Relaxed structures: P63/mcm Ta5N6(0001) on F-43m GaSb(111)A

3 cells of Ta5N6(0001) on 4 of GaSb(111)A, with [01-10] along [10-1]; the film is strained by −3.6% and −3.6% in the plane and +2.7% along its normal. The learned potential PET-MAD placed the film on the substrate, for up to three pairs of terminations. DFT then relaxed up to 6 Å on each side of the interface, with the rest of the substrate held and the rest of the film rigid, and the same atoms of each slab alone.

The interface (28 Ga, 54 N, 28 Sb and 45 Ta atoms), relaxed in r2SCAN+rVV10:
155
Lattice="8.6404 0 0 -4.3202 7.4828 0 0 0 53.76" pbc="T T F"
Ga 6.496 1.234 6.784
Sb -2.151 6.231 7.9
Sb -0.083 2.436 8.166
Sb 4.427 2.434 8.161
Sb 2.173 6.338 8.166
Ga 2.172 3.735 8.741
Ga -2.151 3.876 9.088
Ga -4.188 7.411 9.088
Ga -0.111 7.408 9.086
Sb 2.162 3.74 11.554
Sb -2.159 3.747 11.728
Sb -4.312 7.479 11.727
Sb -0.005 7.479 11.726
Ga 2.16 1.247 12.562
Ga 6.48 1.247 12.562
Ga 0 4.989 12.562
Ga 4.32 4.989 12.562
Sb 2.16 1.247 15.207
Sb 6.48 1.247 15.207
Sb 0 4.989 15.207
Sb 4.32 4.989 15.207
Ga 0 2.494 16.089
Ga 4.32 2.494 16.089
Ga -2.16 6.236 16.089
Ga 2.16 6.236 16.089
Sb 0 2.494 18.735
Sb 4.32 2.494 18.735
Sb -2.16 6.236 18.735
Sb 2.16 6.236 18.735
Ga 0 0 19.616
Ga 4.32 0 19.616
Ga -2.16 3.741 19.616
Ga 2.16 3.741 19.616
Sb 0 0 22.262
Sb 4.32 0 22.262
Sb -2.16 3.741 22.262
Sb 2.16 3.741 22.262
Ga 2.16 1.247 23.144
Ga 6.48 1.247 23.144
Ga 0 4.989 23.144
Ga 4.32 4.989 23.144
Sb 2.08 1.22 25.772
Sb 6.581 1.188 25.768
Sb 4.308 5.069 25.771
Sb -0.019 5 25.861
Ga 4.336 2.483 26.147
Ga -0.006 2.534 26.813
Ga -2.164 6.24 26.796
Ga 2.127 6.218 26.808
Sb 4.336 2.497 28.796
Sb -0.002 2.298 29.475
Sb 2.323 6.329 29.469
Sb -2.376 6.361 29.458
Ga 4.302 0.066 30.036
Ga 2.219 3.706 30.039
Ga 6.414 3.731 30.018
Ta -0.015 4.977 31.608
Ta 4.299 7.478 31.595
Ta 4.298 2.488 31.66
N 1.392 0.817 32.655
N 7.204 0.8 32.656
N 4.312 0.852 32.73
N 2.885 3.292 32.732
N 5.713 3.314 32.72
N -0.004 3.373 32.694
N -1.415 5.774 32.688
N 1.372 5.791 32.693
N 4.311 5.846 32.657
Ta 2.831 1.619 34.042
Ta 5.791 1.644 34.039
Ta -0.029 1.693 34.013
Ta -1.485 4.116 34.037
Ta 1.467 4.142 34.04
Ta 4.291 4.196 34.043
Ta -2.858 6.636 34.005
Ta 2.837 6.614 34.009
Ta -0.031 6.684 34.04
N 1.408 0.812 35.393
N 4.305 0.832 35.419
N 7.196 0.812 35.399
N -0.019 3.32 35.409
N 2.868 3.314 35.422
N 5.738 3.312 35.414
N -1.458 5.812 35.409
N 1.427 5.809 35.404
N 4.31 5.832 35.398
Ta -0.015 4.985 36.638
Ta 4.304 7.481 36.644
Ta 1.414 2.483 36.664
Ta 4.303 2.489 36.655
Ta 5.74 4.975 36.665
Ta 1.416 7.469 36.666
N -0.008 1.647 37.961
N 5.732 1.649 37.957
N 2.861 1.667 37.96
N 1.412 4.144 37.957
N 4.313 4.142 37.961
N -1.459 4.162 37.96
N -2.909 6.638 37.957
N -0.008 6.636 37.961
N 2.861 6.656 37.96
Ta 1.449 0.806 39.316
Ta 4.275 0.809 39.315
Ta 7.182 0.855 39.317
Ta -0.046 3.303 39.315
Ta 2.862 3.349 39.317
Ta 5.769 3.3 39.316
Ta -1.458 5.844 39.317
Ta 1.449 5.794 39.316
Ta 4.275 5.798 39.315
N -0.006 1.649 40.672
N 5.731 1.647 40.673
N 2.863 1.667 40.674
N 1.41 4.141 40.673
N 4.314 4.144 40.672
N -1.457 4.161 40.674
N -2.91 6.635 40.673
N -0.006 6.638 40.672
N 2.863 6.656 40.674
Ta 1.423 2.482 42.003
Ta 4.303 2.484 42.002
Ta -0.017 4.978 42.002
Ta 5.743 4.976 42.003
Ta 1.423 7.47 42.003
Ta 4.303 7.473 42.002
N 1.414 0.82 43.313
N 4.306 0.832 43.315
N 7.189 0.817 43.314
N -0.015 3.326 43.315
N 2.869 3.312 43.314
N 5.734 3.314 43.313
N -1.451 5.806 43.314
N 1.414 5.809 43.313
N 4.306 5.82 43.315
Ta 2.837 1.624 44.659
Ta 5.782 1.647 44.66
Ta -0.031 1.69 44.659
Ta -1.483 4.119 44.659
Ta 1.462 4.141 44.66
Ta 4.29 4.184 44.659
Ta -2.859 6.636 44.66
Ta 2.837 6.613 44.659
Ta -0.031 6.679 44.659
N 1.384 0.812 46.043
N 7.213 0.796 46.043
N 4.311 0.86 46.036
N 2.892 3.29 46.043
N 5.704 3.306 46.043
N -0.01 3.354 46.036
N -1.428 5.785 46.043
N 1.384 5.8 46.043
N 4.311 5.849 46.036
Ta 4.304 2.482 46.999
Ta -0.016 4.976 46.999
Ta 4.304 7.471 46.999

The strained slab of P63/mcm Ta5N6(0001) alone (54 N and 45 Ta atoms), relaxed in r2SCAN+rVV10:
99
Lattice="8.6404 0 0 -4.3202 7.4828 0 0 0 28.8" pbc="T T F"
Ta 4.311 2.483 6.77
Ta -0.009 4.977 6.77
Ta 4.311 7.472 6.77
N 1.405 0.816 7.727
N 4.32 0.846 7.728
N 7.208 0.798 7.727
N -0.001 3.341 7.728
N 2.887 3.293 7.727
N 5.725 3.31 7.727
N -1.433 5.787 7.727
N 1.405 5.804 7.727
N 4.32 5.835 7.728
Ta 2.842 1.618 9.103
Ta 5.796 1.643 9.101
Ta -0.021 1.696 9.106
Ta -1.479 4.112 9.103
Ta 1.476 4.137 9.101
Ta 4.299 4.19 9.106
Ta -2.844 6.631 9.101
Ta 2.842 6.607 9.103
Ta -0.021 6.684 9.106
N 1.42 0.813 10.462
N 4.32 0.839 10.472
N 7.199 0.806 10.473
N 0 3.333 10.472
N 2.879 3.3 10.473
N 5.74 3.307 10.462
N -1.441 5.794 10.473
N 1.42 5.802 10.462
N 4.32 5.828 10.472
Ta 8.637 0.004 11.74
Ta 4.317 2.498 11.74
Ta -0.004 4.993 11.74
Ta 1.416 2.473 11.756
Ta 5.736 4.967 11.756
Ta 1.416 7.462 11.756
N -0.009 1.652 13.044
N 2.86 1.671 13.043
N 5.731 1.654 13.041
N 1.41 4.148 13.041
N 4.311 4.146 13.044
N -1.46 4.166 13.043
N -2.91 6.642 13.041
N -0.009 6.64 13.044
N 2.86 6.66 13.043
Ta 1.448 0.81 14.399
Ta 4.274 0.813 14.398
Ta 7.181 0.859 14.4
Ta -0.047 3.308 14.398
Ta 5.768 3.304 14.399
Ta 2.861 3.353 14.4
Ta -1.459 5.848 14.4
Ta 1.448 5.798 14.399
Ta 4.274 5.802 14.398
N -0.007 1.654 15.755
N 2.862 1.671 15.757
N 5.729 1.651 15.756
N 1.409 4.145 15.756
N 4.313 4.148 15.755
N -1.458 4.166 15.757
N -2.911 6.639 15.756
N -0.007 6.642 15.755
N 2.862 6.66 15.757
Ta 1.422 2.486 17.086
Ta 4.302 2.488 17.085
Ta -0.018 4.983 17.085
Ta 5.742 4.98 17.086
Ta 1.422 7.474 17.086
Ta 4.302 7.477 17.085
N 1.413 0.824 18.396
N 4.304 0.836 18.398
N 7.188 0.822 18.397
N -0.016 3.33 18.398
N 2.868 3.316 18.397
N 5.733 3.319 18.396
N -1.452 5.81 18.397
N 1.413 5.813 18.396
N 4.304 5.824 18.398
Ta 2.836 1.628 19.742
Ta -0.032 1.694 19.742
Ta 5.781 1.651 19.744
Ta -1.484 4.123 19.742
Ta 1.461 4.146 19.744
Ta 4.288 4.189 19.742
Ta -2.86 6.64 19.744
Ta 2.836 6.617 19.742
Ta -0.032 6.683 19.742
N 1.383 0.816 21.127
N 7.211 0.8 21.127
N 4.31 0.864 21.12
N 2.891 3.295 21.127
N 5.703 3.31 21.127
N -0.011 3.359 21.12
N -1.429 5.789 21.127
N 1.383 5.804 21.127
N 4.31 5.853 21.12
Ta 4.303 2.486 22.082
Ta -0.017 4.981 22.082
Ta 4.303 7.475 22.082

The interface (28 Ga, 54 N, 28 Sb and 45 Ta atoms), relaxed in r2SCAN+rVV10:
155
Lattice="8.6404 0 0 -4.3202 7.4828 0 0 0 53.76" pbc="T T F"
Sb 4.328 2.41 6.542
Sb -2.087 6.268 6.548
Sb 2.109 6.266 6.553
Ga 0.008 7.478 7.745
Ga 2.681 4.026 7.771
Ga 5.975 4.029 7.77
Ga 4.331 6.895 7.772
Sb 0.008 0.006 10.365
Sb -2.148 3.733 10.365
Sb 2.162 3.735 10.366
Sb 0.007 7.478 10.392
Ga 2.177 1.242 11.26
Ga 6.477 1.24 11.259
Ga 0.006 4.994 11.259
Ga 4.328 4.988 11.274
Sb 2.16 1.247 13.917
Sb 6.48 1.247 13.917
Sb 0 4.989 13.917
Sb 4.32 4.989 13.917
Ga 0 2.494 14.799
Ga 4.32 2.494 14.799
Ga -2.16 6.236 14.799
Ga 2.16 6.236 14.799
Sb 0 2.494 17.444
Sb 4.32 2.494 17.444
Sb -2.16 6.236 17.444
Sb 2.16 6.236 17.444
Ga 0 0 18.326
Ga 4.32 0 18.326
Ga -2.16 3.741 18.326
Ga 2.16 3.741 18.326
Sb 0 0 20.972
Sb 4.32 0 20.972
Sb -2.16 3.741 20.972
Sb 2.16 3.741 20.972
Ga 2.16 1.247 21.854
Ga 6.48 1.247 21.854
Ga 0 4.989 21.854
Ga 4.32 4.989 21.854
Sb 2.16 1.247 24.499
Sb 6.48 1.247 24.499
Sb 0 4.989 24.499
Sb 4.32 4.989 24.499
Ga -0.003 2.477 25.368
Ga 4.34 2.502 25.377
Ga -2.155 6.247 25.434
Ga 2.133 6.212 25.363
Sb 0.018 2.434 27.996
Sb 4.693 2.843 27.984
Sb 1.983 6.728 27.987
Sb -2.131 6.449 28.075
Ga 2.292 3.635 28.476
Ga 4.081 0.502 29.207
Ga -1.756 4.064 29.24
Ga 4.297 7.473 29.227
Sb 1.582 5.219 30.377
Ta 3.73 1.499 31.82
Ta -0.676 4.071 31.802
Ta 3.694 6.593 31.824
N -0.617 2.445 32.844
N 2.306 2.355 32.836
N 5.11 2.368 32.839
N -2.04 4.873 32.87
N 0.772 4.874 32.931
N 3.727 4.946 32.88
N -3.506 7.396 32.882
N -0.59 7.41 32.874
N 2.301 7.369 32.882
Ta 2.244 0.705 34.215
Ta 5.196 0.727 34.221
Ta 8.024 0.781 34.217
Ta 0.87 3.218 34.201
Ta 6.556 3.195 34.21
Ta 3.696 3.27 34.193
Ta 2.243 5.69 34.222
Ta 5.189 5.723 34.214
Ta -0.623 5.757 34.232
N -0.613 2.41 35.584
N 2.279 2.397 35.583
N 5.14 2.392 35.58
N -2.048 4.886 35.593
N 0.825 4.879 35.599
N 3.71 4.898 35.588
N -3.493 7.379 35.591
N -0.608 7.394 35.596
N 2.277 7.387 35.598
Ta 0.825 1.567 36.839
Ta 3.707 1.573 36.819
Ta -0.613 4.06 36.825
Ta 5.14 4.056 36.84
Ta 0.826 6.554 36.85
Ta 3.711 6.558 36.823
N 2.268 0.747 38.138
N 5.139 0.729 38.136
N 8.04 0.727 38.139
N 0.819 3.223 38.136
N 3.72 3.221 38.139
N 6.589 3.241 38.138
N -0.6 5.715 38.139
N 2.268 5.735 38.138
N 5.139 5.718 38.136
Ta -0.638 2.383 39.493
Ta 2.27 2.429 39.495
Ta 5.177 2.379 39.494
Ta -2.051 4.923 39.495
Ta 0.856 4.874 39.494
Ta 3.682 4.877 39.493
Ta -3.464 7.368 39.494
Ta -0.638 7.371 39.493
Ta 2.27 7.417 39.495
N 2.27 0.747 40.852
N 5.138 0.726 40.851
N 8.042 0.729 40.851
N 0.818 3.22 40.851
N 3.722 3.223 40.851
N 6.59 3.241 40.852
N -0.598 5.717 40.851
N 2.27 5.735 40.852
N 5.138 5.715 40.851
Ta 0.83 1.561 42.182
Ta 3.711 1.563 42.181
Ta -0.61 4.058 42.181
Ta 5.15 4.055 42.182
Ta 0.83 6.55 42.182
Ta 3.711 6.552 42.181
N -0.607 2.405 43.493
N 2.276 2.391 43.492
N 5.142 2.394 43.492
N -2.044 4.885 43.492
N 0.822 4.888 43.492
N 3.713 4.9 43.493
N -3.499 7.382 43.492
N -0.607 7.394 43.493
N 2.276 7.38 43.492
Ta 2.244 0.704 44.837
Ta 5.189 0.727 44.839
Ta 8.017 0.769 44.837
Ta 0.869 3.221 44.839
Ta 6.564 3.198 44.837
Ta 3.697 3.264 44.837
Ta 2.244 5.692 44.837
Ta 5.189 5.715 44.839
Ta -0.623 5.758 44.837
N -0.602 2.434 46.215
N 2.3 2.37 46.222
N 5.112 2.385 46.222
N -2.021 4.864 46.222
N 0.792 4.88 46.222
N 3.718 4.928 46.215
N -3.529 7.374 46.222
N -0.602 7.422 46.215
N 2.3 7.358 46.222
Ta 3.711 1.562 47.178
Ta -0.609 4.056 47.178
Ta 3.712 6.55 47.178
